Relaxed structures from a DFT study of CCCC adsorbed on Al-terminated γ-TiAl(110)

They can include metastable forms and reference structures, such as a clean host or a free molecule. Learned potentials proposed many of the starting structures, and made any amorphous part.

A slab (Al48C4Ti36), relaxed in rev-vdW-DF2 with the first 48 atoms held:
88
Lattice="12.1905 0 0 -4.0635 11.2331 0 0 0 22.5" pbc="T T F"
Al 0 1.404 6
Al 4.064 1.404 6
Al 8.127 1.404 6
Al 0 4.212 6
Al 4.064 4.212 6
Al 8.127 4.212 6
Al 0 7.021 6
Al 4.064 7.021 6
Al 8.127 7.021 6
Al 0 9.829 6
Al 4.064 9.829 6
Al 8.127 9.829 6
Ti 2.032 0 7.404
Ti 6.095 0 7.404
Ti 10.159 0 7.404
Ti 2.032 2.808 7.404
Ti 6.095 2.808 7.404
Ti 10.159 2.808 7.404
Ti -2.032 5.617 7.404
Ti 2.032 5.617 7.404
Ti 6.095 5.617 7.404
Ti -2.032 8.425 7.404
Ti 2.032 8.425 7.404
Ti 6.095 8.425 7.404
Al 0 1.404 8.808
Al 4.064 1.404 8.808
Al 8.127 1.404 8.808
Al 0 4.212 8.808
Al 4.064 4.212 8.808
Al 8.127 4.212 8.808
Al 0 7.021 8.808
Al 4.064 7.021 8.808
Al 8.127 7.021 8.808
Al 0 9.829 8.808
Al 4.064 9.829 8.808
Al 8.127 9.829 8.808
Ti 2.032 0 10.212
Ti 6.095 0 10.212
Ti 10.159 0 10.212
Ti 2.032 2.808 10.212
Ti 6.095 2.808 10.212
Ti 10.159 2.808 10.212
Ti -2.032 5.617 10.212
Ti 2.032 5.617 10.212
Ti 6.095 5.617 10.212
Ti -2.032 8.425 10.212
Ti 2.032 8.425 10.212
Ti 6.095 8.425 10.212
Al 4.064 1.422 11.626
Al 8.102 1.428 11.628
Al 0.004 4.206 11.645
Al 4.059 4.213 11.642
Al 8.107 4.239 11.64
Al 0.028 6.998 11.637
Al 4.054 7.011 11.639
Al 8.129 7.034 11.631
Al 0.029 9.815 11.619
Al 8.155 9.834 11.636
Al 4.022 9.861 11.622
Al -0.013 1.38 11.661
Ti 6.06 8.533 12.892
Ti 6.073 0.018 13.041
Ti 10.14 2.826 12.997
Ti 6.068 2.85 13.037
Ti -1.959 8.396 12.986
Ti -1.934 11.207 12.995
Ti 1.991 2.769 13.096
Ti 2.066 5.6 13.079
Ti 10.129 5.62 13.066
Ti 2.072 8.414 13.098
Ti 10.12 0.028 13.156
Ti 6.099 5.694 13.182
Al 8.026 1.467 14.345
Al 4.075 1.4 14.359
Al -0.032 4.222 14.361
Al 4.021 4.173 14.362
Al 8.155 4.171 14.366
Al 0.019 6.998 14.354
Al 0.019 9.81 14.361
Al 3.966 9.877 14.434
Al -0.028 1.356 14.454
Al 4.027 7.039 14.464
Al 8.22 6.98 14.488
C 6.117 7.225 14.608
Al 8.616 9.629 14.644
C 6.331 9.811 14.827
C 6.718 8.436 15.03
C 7.156 10.957 14.962

A slab (Al48C4Ti36), relaxed in rev-vdW-DF2 with the first 48 atoms held:
88
Lattice="12.1905 0 0 -4.0635 11.2331 0 0 0 22.5" pbc="T T F"
Al 0 1.404 6
Al 4.064 1.404 6
Al 8.127 1.404 6
Al 0 4.212 6
Al 4.064 4.212 6
Al 8.127 4.212 6
Al 0 7.021 6
Al 4.064 7.021 6
Al 8.127 7.021 6
Al 0 9.829 6
Al 4.064 9.829 6
Al 8.127 9.829 6
Ti 2.032 0 7.404
Ti 6.095 0 7.404
Ti 10.159 0 7.404
Ti 2.032 2.808 7.404
Ti 6.095 2.808 7.404
Ti 10.159 2.808 7.404
Ti -2.032 5.617 7.404
Ti 2.032 5.617 7.404
Ti 6.095 5.617 7.404
Ti -2.032 8.425 7.404
Ti 2.032 8.425 7.404
Ti 6.095 8.425 7.404
Al 0 1.404 8.808
Al 4.064 1.404 8.808
Al 8.127 1.404 8.808
Al 0 4.212 8.808
Al 4.064 4.212 8.808
Al 8.127 4.212 8.808
Al 0 7.021 8.808
Al 4.064 7.021 8.808
Al 8.127 7.021 8.808
Al 0 9.829 8.808
Al 4.064 9.829 8.808
Al 8.127 9.829 8.808
Ti 2.032 0 10.212
Ti 6.095 0 10.212
Ti 10.159 0 10.212
Ti 2.032 2.808 10.212
Ti 6.095 2.808 10.212
Ti 10.159 2.808 10.212
Ti -2.032 5.617 10.212
Ti 2.032 5.617 10.212
Ti 6.095 5.617 10.212
Ti -2.032 8.425 10.212
Ti 2.032 8.425 10.212
Ti 6.095 8.425 10.212
Al -0.002 1.397 11.614
Al 4.046 1.416 11.627
Al 8.132 1.396 11.623
Al -0.015 4.215 11.611
Al 4.059 4.207 11.635
Al 8.135 4.214 11.617
Al 8.131 7.018 11.628
Al 8.129 9.828 11.629
Al 0.001 7.047 11.657
Al 4.074 7.002 11.658
Al -0.003 9.818 11.66
Al 4.075 9.835 11.654
Ti 10.169 0.009 13.035
Ti 1.954 2.81 13.036
Ti 6.133 2.798 13.026
Ti 10.172 2.812 12.985
Ti -2.026 5.635 13.041
Ti 6.122 5.578 13.047
Ti 6.114 8.412 12.996
Ti 2.019 0.001 13.058
Ti 6.075 0.036 13.079
Ti 1.986 5.585 13.084
Ti -2.068 8.431 13.096
Ti 2.173 8.429 13.202
Al -0.024 1.397 14.342
Al 3.996 1.457 14.326
Al 8.165 1.461 14.339
Al 4.07 4.141 14.325
Al -0.083 4.177 14.344
Al 8.154 4.205 14.337
Al -0.107 7.008 14.432
Al 8.107 7.01 14.36
Al 8.093 9.83 14.361
Al -0.108 9.859 14.433
Al 4.428 6.786 14.678
C 1.971 6.851 14.654
C 1.954 10.006 14.653
Al 4.463 10.038 14.704
C 2.82 7.734 15.341
C 2.82 9.136 15.34

A slab (Al48C4Ti36), relaxed in rev-vdW-DF2 with the first 48 atoms held:
88
Lattice="12.1905 0 0 -4.0635 11.2331 0 0 0 22.5" pbc="T T F"
Al 0 1.404 6
Al 4.064 1.404 6
Al 8.127 1.404 6
Al 0 4.212 6
Al 4.064 4.212 6
Al 8.127 4.212 6
Al 0 7.021 6
Al 4.064 7.021 6
Al 8.127 7.021 6
Al 0 9.829 6
Al 4.064 9.829 6
Al 8.127 9.829 6
Ti 2.032 0 7.404
Ti 6.095 0 7.404
Ti 10.159 0 7.404
Ti 2.032 2.808 7.404
Ti 6.095 2.808 7.404
Ti 10.159 2.808 7.404
Ti -2.032 5.617 7.404
Ti 2.032 5.617 7.404
Ti 6.095 5.617 7.404
Ti -2.032 8.425 7.404
Ti 2.032 8.425 7.404
Ti 6.095 8.425 7.404
Al 0 1.404 8.808
Al 4.064 1.404 8.808
Al 8.127 1.404 8.808
Al 0 4.212 8.808
Al 4.064 4.212 8.808
Al 8.127 4.212 8.808
Al 0 7.021 8.808
Al 4.064 7.021 8.808
Al 8.127 7.021 8.808
Al 0 9.829 8.808
Al 4.064 9.829 8.808
Al 8.127 9.829 8.808
Ti 2.032 0 10.212
Ti 6.095 0 10.212
Ti 10.159 0 10.212
Ti 2.032 2.808 10.212
Ti 6.095 2.808 10.212
Ti 10.159 2.808 10.212
Ti -2.032 5.617 10.212
Ti 2.032 5.617 10.212
Ti 6.095 5.617 10.212
Ti -2.032 8.425 10.212
Ti 2.032 8.425 10.212
Ti 6.095 8.425 10.212
Al 0.006 1.403 11.637
Al 4.052 1.42 11.63
Al 8.12 1.391 11.617
Al 4.052 4.223 11.649
Al 8.124 4.203 11.622
Al 0.003 7.031 11.622
Al 4.074 7.01 11.649
Al 0.007 9.843 11.617
Al 4.075 9.814 11.629
Al 8.121 9.83 11.637
Al -0.016 4.217 11.662
Al 8.143 7.016 11.663
Ti 2.055 0.025 13.043
Ti 6.095 0 13.012
Ti 6.081 2.8 13.037
Ti 10.152 2.755 13.046
Ti 2.046 8.434 13.037
Ti -2.024 8.478 13.046
Ti 6.071 11.209 13.043
Ti 1.993 2.83 13.101
Ti -2.031 5.617 13.135
Ti 1.981 5.629 13.077
Ti 6.145 5.604 13.077
Ti 6.133 8.403 13.101
Al 8.079 1.338 14.333
Al 0.049 9.896 14.333
Al 0.013 1.373 14.363
Al 4.065 1.427 14.35
Al 7.987 4.086 14.391
Al 4.051 4.231 14.359
Al 4.076 7.003 14.359
Al 0.14 7.149 14.391
Al 4.062 9.806 14.35
Al 8.114 9.861 14.362
Al 0.077 4.216 14.62
Al 8.051 7.018 14.62
C 10.059 3.92 14.655
C -1.932 7.312 14.656
C -1.669 4.997 15.392
C 9.796 6.234 15.391

A slab (Al48C4Ti36), relaxed in rev-vdW-DF2 with the first 48 atoms held:
88
Lattice="12.1905 0 0 -4.0635 11.2331 0 0 0 22.5" pbc="T T F"
Al 0 1.404 6
Al 4.064 1.404 6
Al 8.127 1.404 6
Al 0 4.212 6
Al 4.064 4.212 6
Al 8.127 4.212 6
Al 0 7.021 6
Al 4.064 7.021 6
Al 8.127 7.021 6
Al 0 9.829 6
Al 4.064 9.829 6
Al 8.127 9.829 6
Ti 2.032 0 7.404
Ti 6.095 0 7.404
Ti 10.159 0 7.404
Ti 2.032 2.808 7.404
Ti 6.095 2.808 7.404
Ti 10.159 2.808 7.404
Ti -2.032 5.617 7.404
Ti 2.032 5.617 7.404
Ti 6.095 5.617 7.404
Ti -2.032 8.425 7.404
Ti 2.032 8.425 7.404
Ti 6.095 8.425 7.404
Al 0 1.404 8.808
Al 4.064 1.404 8.808
Al 8.127 1.404 8.808
Al 0 4.212 8.808
Al 4.064 4.212 8.808
Al 8.127 4.212 8.808
Al 0 7.021 8.808
Al 4.064 7.021 8.808
Al 8.127 7.021 8.808
Al 0 9.829 8.808
Al 4.064 9.829 8.808
Al 8.127 9.829 8.808
Ti 2.032 0 10.212
Ti 6.095 0 10.212
Ti 10.159 0 10.212
Ti 2.032 2.808 10.212
Ti 6.095 2.808 10.212
Ti 10.159 2.808 10.212
Ti -2.032 5.617 10.212
Ti 2.032 5.617 10.212
Ti 6.095 5.617 10.212
Ti -2.032 8.425 10.212
Ti 2.032 8.425 10.212
Ti 6.095 8.425 10.212
Al -0.017 1.449 11.614
Al 4.048 1.391 11.645
Al 8.123 1.386 11.646
Al -0.004 4.245 11.639
Al 4.074 4.195 11.632
Al 4.115 6.975 11.605
Al 8.109 6.98 11.61
Al 0.016 7.062 11.646
Al 4.115 9.833 11.606
Al 8.1 9.844 11.589
Al 8.134 4.186 11.651
Al -0.077 9.788 11.68
Ti 1.922 0.05 13.012
Ti 10.231 0.031 13.002
Ti 2.014 2.85 13.038
Ti 6.125 5.525 13.026
Ti -2.23 8.424 13.004
Ti 6.114 8.402 13.011
Ti 1.994 11.043 12.98
Ti 10.145 2.835 13.077
Ti -1.981 5.682 13.1
Ti 2.032 5.659 13.065
Ti 6.104 2.712 13.165
Ti 2.356 8.385 13.168
Al 4.036 4.194 14.338
Al 0.104 7.347 14.313
Al 3.957 1.408 14.442
Al -0.024 1.457 14.352
Al 8.165 4.246 14.372
Al 0.029 4.252 14.367
Al 4.248 6.875 14.395
Al 8.08 6.996 14.361
Al 8.093 9.854 14.363
Al 8.237 1.399 14.48
Al 4.377 9.793 14.481
C 6.068 1.221 14.632
C 1.144 9.302 14.581
Al -0.678 9.96 14.639
C 2.39 9.891 14.865
C 6.757 0.051 15.042

A slab (Al48C4Ti36), relaxed in rev-vdW-DF2 with the first 48 atoms held:
88
Lattice="12.1905 0 0 -4.0635 11.2331 0 0 0 22.5" pbc="T T F"
Al 0 1.404 6
Al 4.064 1.404 6
Al 8.127 1.404 6
Al 0 4.212 6
Al 4.064 4.212 6
Al 8.127 4.212 6
Al 0 7.021 6
Al 4.064 7.021 6
Al 8.127 7.021 6
Al 0 9.829 6
Al 4.064 9.829 6
Al 8.127 9.829 6
Ti 2.032 0 7.404
Ti 6.095 0 7.404
Ti 10.159 0 7.404
Ti 2.032 2.808 7.404
Ti 6.095 2.808 7.404
Ti 10.159 2.808 7.404
Ti -2.032 5.617 7.404
Ti 2.032 5.617 7.404
Ti 6.095 5.617 7.404
Ti -2.032 8.425 7.404
Ti 2.032 8.425 7.404
Ti 6.095 8.425 7.404
Al 0 1.404 8.808
Al 4.064 1.404 8.808
Al 8.127 1.404 8.808
Al 0 4.212 8.808
Al 4.064 4.212 8.808
Al 8.127 4.212 8.808
Al 0 7.021 8.808
Al 4.064 7.021 8.808
Al 8.127 7.021 8.808
Al 0 9.829 8.808
Al 4.064 9.829 8.808
Al 8.127 9.829 8.808
Ti 2.032 0 10.212
Ti 6.095 0 10.212
Ti 10.159 0 10.212
Ti 2.032 2.808 10.212
Ti 6.095 2.808 10.212
Ti 10.159 2.808 10.212
Ti -2.032 5.617 10.212
Ti 2.032 5.617 10.212
Ti 6.095 5.617 10.212
Ti -2.032 8.425 10.212
Ti 2.032 8.425 10.212
Ti 6.095 8.425 10.212
Al 0.01 1.386 11.633
Al 8.123 1.436 11.639
Al 0.052 4.166 11.605
Al 4.046 4.172 11.61
Al 8.143 4.254 11.646
Al 0.052 7.024 11.606
Al 4.037 7.036 11.589
Al -0.005 9.81 11.646
Al 8.112 9.816 11.645
Al 4.046 9.874 11.614
Al 4.071 1.378 11.651
Al 8.049 6.98 11.678
Ti 10.142 0.042 13.038
Ti 2.062 2.717 13.026
Ti 2.05 5.593 13.011
Ti 5.899 5.617 13.003
Ti -2.07 8.233 12.981
Ti 2.103 8.455 13.002
Ti 5.987 8.475 13.012
Ti 6.081 0.026 13.077
Ti 6.146 2.874 13.099
Ti 10.158 2.85 13.066
Ti -1.705 5.575 13.169
Ti -2.023 11.137 13.166
Al -0.027 1.386 14.338
Al 8.232 4.54 14.313
Al 4.102 1.438 14.372
Al 8.156 1.444 14.368
Al 0.185 4.065 14.396
Al 4.018 4.189 14.361
Al 4.03 7.046 14.361
Al 8.02 9.833 14.442
Al 4.04 9.881 14.351
Al 0.314 6.986 14.482
Al 0.109 9.824 14.48
C 9.272 6.493 14.581
Al 7.45 7.152 14.639
C -2.059 9.646 14.632
C -1.672 7.082 14.865
C -1.371 8.476 15.042
